Relaxed structures: Pm-3m CsAu(100) on I4mm Pb2ZrTiO6(110) [perovskite (100)]

2 cells of CsAu(100) on 1 of Pb2ZrTiO6(110), with [01-1] along [1-11]; the film is strained by −1.6% and −4.5% in the plane and +3.0% along its normal. The learned potential PET-MAD placed the film on the substrate, for up to three pairs of terminations. DFT then relaxed up to 6 Å on each side of the interface, with the rest of the substrate held and the rest of the film rigid, and the same atoms of each slab alone.

The interface (12 Au, 12 Cs, 30 O, 10 Pb, 5 Ti and 5 Zr atoms), relaxed in r2SCAN+rVV10:
74
Lattice="5.7721 0 0 -0.1768 5.7694 0 0 0 60.48" pbc="T T F"
Pb 1.294 1.429 7.341
O 4.803 1.557 7.314
O 1.717 3.702 7.444
Pb 4.093 3.868 7.416
O -0.027 5.159 9.208
O 2.817 5.53 9.23
Zr 4.496 1.132 9.308
Ti 1.471 4.09 9.267
O 0.627 2.264 9.409
O 3.432 2.859 9.366
O 1.743 3.917 11.276
O 4.72 1.108 11.398
Pb 1.432 1.331 11.425
Pb 4.185 4.1 11.37
Ti 4.495 1.239 13.355
O 0.276 2.449 13.355
O 3.178 2.515 13.355
Zr 1.508 4.136 13.355
O 3.156 5.418 13.355
O 0.105 5.496 13.355
O 4.691 1.049 15.305
Pb 1.448 1.395 15.364
O 1.716 3.934 15.423
Pb 4.246 4.279 15.364
Zr 4.482 1.251 17.373
O 0.358 2.534 17.373
O 3.08 2.611 17.373
Ti 1.52 4.124 17.373
O 3.074 5.334 17.373
O 0.204 5.4 17.373
O 1.716 3.934 19.324
O 4.691 1.049 19.441
Pb 1.448 1.395 19.383
Pb 4.246 4.279 19.383
Ti 4.482 1.262 21.388
O 0.263 2.438 21.362
O 3.192 2.527 21.352
Zr 1.516 4.115 21.353
O 3.141 5.43 21.382
O 0.085 5.454 21.464
O 4.636 1.077 23.406
O 1.671 3.925 23.423
Pb 4.373 4.332 23.424
Pb 1.405 1.266 23.613
Ti 1.567 4.082 25.201
O 0.211 5.374 25.311
Zr 4.42 1.26 25.439
O 0.294 2.571 25.424
O 3.037 2.637 25.42
O 3.013 5.346 25.361
Cs 4.805 4.012 27.713
Au 3.487 1.029 28.341
Au 1.82 4.656 29.457
Cs 1.599 1.691 31.365
Cs 4.514 4.55 31.511
Au 4.547 1.651 33.599
Au 1.572 4.536 33.599
Cs 1.661 1.651 35.767
Cs 4.459 4.536 35.767
Au 4.547 1.651 37.935
Au 1.572 4.536 37.935
Cs 1.661 1.651 40.104
Cs 4.459 4.536 40.104
Au 4.547 1.651 42.272
Au 1.572 4.536 42.272
Cs 1.661 1.651 44.44
Cs 4.459 4.536 44.44
Au 4.547 1.651 46.608
Au 1.572 4.536 46.608
Cs 1.664 1.647 48.706
Cs 4.454 4.536 48.827
Au 4.557 1.659 50.893
Au 1.56 4.522 50.888
Cs 1.676 1.629 52.812

The strained slab of Pm-3m CsAu(100) alone (12 Au and 12 Cs atoms), relaxed in r2SCAN+rVV10:
24
Lattice="5.7721 0 0 -0.1768 5.7694 0 0 0 38.4" pbc="T T F"
Cs 4.508 4.022 6.554
Au 4.61 1.141 8.385
Au 1.622 4.042 8.385
Cs 1.722 1.153 10.45
Cs 4.513 4.036 10.614
Au 4.603 1.154 12.685
Au 1.628 4.038 12.685
Cs 1.717 1.154 14.854
Cs 4.514 4.038 14.854
Au 4.603 1.154 17.022
Au 1.628 4.038 17.022
Cs 1.717 1.154 19.19
Cs 4.514 4.038 19.19
Au 4.603 1.154 21.358
Au 1.628 4.038 21.358
Cs 1.717 1.154 23.527
Cs 4.514 4.038 23.527
Au 4.603 1.154 25.695
Au 1.628 4.038 25.695
Cs 1.719 1.15 27.792
Cs 4.509 4.039 27.913
Au 4.613 1.162 29.98
Au 1.616 4.025 29.975
Cs 1.732 1.132 31.899

The interface (12 Au, 12 Cs, 30 O, 10 Pb, 5 Ti and 5 Zr atoms), relaxed in r2SCAN+rVV10:
74
Lattice="5.7721 0 0 -0.1768 5.7694 0 0 0 60.48" pbc="T T F"
O 4.803 1.557 7.439
Pb 1.294 1.429 7.466
Pb 4.093 3.868 7.54
O 1.717 3.702 7.568
O -0.027 5.159 9.332
Zr 4.496 1.132 9.433
Ti 1.471 4.09 9.391
O 2.817 5.53 9.355
O 0.627 2.264 9.534
O 3.432 2.859 9.49
O 1.743 3.917 11.401
O 4.72 1.108 11.522
Pb 1.432 1.331 11.549
Pb 4.185 4.1 11.494
Ti 4.495 1.239 13.479
O 0.276 2.449 13.479
O 3.178 2.515 13.479
Zr 1.508 4.136 13.479
O 3.156 5.418 13.479
O 0.105 5.496 13.479
O 4.691 1.049 15.43
Pb 1.448 1.395 15.489
O 1.716 3.934 15.547
Pb 4.246 4.279 15.489
Zr 4.482 1.251 17.498
O 0.358 2.534 17.498
O 3.08 2.611 17.498
Ti 1.52 4.124 17.498
O 3.074 5.334 17.498
O 0.204 5.4 17.498
O 1.716 3.934 19.448
Pb 1.448 1.395 19.507
Pb 4.246 4.279 19.507
O 4.691 1.049 19.566
O 3.163 2.534 21.411
Ti 4.445 1.276 21.497
O 0.246 2.455 21.504
Zr 1.532 4.112 21.493
O 3.133 5.45 21.452
O 0.102 5.468 21.704
O 4.525 1.143 23.51
O 1.789 3.923 23.562
Pb 4.427 4.377 23.631
Pb 1.337 1.248 23.675
Ti 1.555 4.103 25.33
O 0.172 5.417 25.28
Zr 4.347 1.353 25.521
O 0.219 2.662 25.457
O 2.926 5.446 25.583
O 2.951 2.694 25.828
Au 5.244 0.763 28.087
Cs 2.284 0.889 29.499
Cs 4.871 3.681 29.498
Au 5.125 0.827 31.619
Au 2.002 3.762 31.625
Cs 2.16 0.856 33.798
Cs 4.958 3.741 33.798
Au 5.046 0.856 35.967
Au 2.072 3.741 35.967
Cs 2.16 0.856 38.135
Cs 4.958 3.741 38.135
Au 5.046 0.856 40.303
Au 2.072 3.741 40.303
Cs 2.16 0.856 42.471
Cs 4.958 3.741 42.471
Au 5.046 0.856 44.64
Au 2.072 3.741 44.64
Cs 2.16 0.856 46.808
Cs 4.958 3.741 46.808
Au 2.067 3.737 48.903
Au 5.036 0.856 48.988
Cs 2.156 0.85 51.121
Cs 4.963 3.743 51.128
Au 2.068 3.736 52.94

The strained slab of Pm-3m CsAu(100) alone (12 Au and 12 Cs atoms), relaxed in r2SCAN+rVV10:
24
Lattice="5.7721 0 0 -0.1768 5.7694 0 0 0 38.4" pbc="T T F"
Au 4.973 0.936 6.542
Cs 2.089 0.932 8.368
Cs 4.882 3.82 8.368
Au 1.997 3.816 10.495
Au 4.975 0.936 10.578
Cs 2.09 0.934 12.691
Cs 4.888 3.819 12.691
Au 4.976 0.934 14.86
Au 2.002 3.819 14.86
Cs 2.09 0.934 17.028
Cs 4.888 3.819 17.028
Au 4.976 0.934 19.196
Au 2.002 3.819 19.196
Cs 2.09 0.934 21.364
Cs 4.888 3.819 21.364
Au 4.976 0.934 23.532
Au 2.002 3.819 23.532
Cs 2.09 0.934 25.701
Cs 4.888 3.819 25.701
Au 1.997 3.815 27.796
Au 4.966 0.933 27.88
Cs 2.086 0.927 30.014
Cs 4.893 3.821 30.021
Au 1.998 3.814 31.833

The interface (12 Au, 12 Cs, 30 O, 10 Pb, 5 Ti and 5 Zr atoms), relaxed in r2SCAN+rVV10:
74
Lattice="5.7721 0 0 -0.1768 5.7694 0 0 0 60.48" pbc="T T F"
O 0.216 2.483 7.166
Zr 1.514 4.131 7.249
O 0.097 5.491 7.23
O 3.113 5.479 7.174
Ti 4.5 1.241 7.349
O 3.178 2.519 7.252
Pb 1.519 1.359 9.042
Pb 4.305 4.229 9.017
O 4.66 1.079 9.144
O 1.671 3.965 9.197
Zr 4.483 1.246 11.225
O 0.354 2.541 11.215
O 3.076 2.591 11.177
Ti 1.515 4.126 11.217
O 3.079 5.32 11.211
O 0.221 5.396 11.2
O 1.716 3.934 13.142
Pb 1.448 1.395 13.201
Pb 4.246 4.279 13.201
O 4.691 1.049 13.259
Ti 4.495 1.239 15.21
O 0.276 2.449 15.21
O 3.178 2.515 15.21
Zr 1.508 4.136 15.21
O 3.156 5.418 15.21
O 0.105 5.496 15.21
O 4.691 1.049 17.16
Pb 1.448 1.395 17.219
Pb 4.246 4.279 17.219
O 1.716 3.934 17.278
Zr 4.482 1.251 19.228
O 0.358 2.534 19.228
O 3.08 2.611 19.228
Ti 1.52 4.124 19.228
O 3.074 5.334 19.228
O 0.204 5.4 19.228
Pb 1.482 1.401 21.182
O 1.665 3.907 21.186
Pb 4.383 4.327 21.211
O 4.712 1.028 21.302
O 0.477 2.248 23.182
O -0.093 5.177 23.208
Ti 4.521 1.299 23.283
O 3.395 2.751 23.327
Zr 1.634 4.103 23.263
O 2.999 5.615 23.301
O 4.857 1.045 25.137
Pb 4.645 4.438 25.061
O 1.215 3.824 25.293
Pb 1.265 1.562 25.434
Cs 2.244 4.515 27.861
Au 0.347 1.546 28.37
Au 5.023 5.024 29.746
Cs 4.881 2.109 31.698
Cs 1.976 5.019 31.791
Au 2.02 2.113 33.895
Au 4.818 4.998 33.895
Cs 4.906 2.113 36.063
Cs 1.932 4.998 36.063
Au 2.02 2.113 38.231
Au 4.818 4.998 38.231
Cs 4.906 2.113 40.399
Cs 1.932 4.998 40.399
Au 2.02 2.113 42.567
Au 4.818 4.998 42.567
Cs 4.906 2.113 44.736
Cs 1.932 4.998 44.736
Au 2.02 2.113 46.904
Au 4.818 4.998 46.904
Cs 4.909 2.109 49.001
Cs 1.927 4.999 49.122
Au 2.031 2.121 51.189
Au 4.805 4.984 51.184
Cs 4.922 2.091 53.108
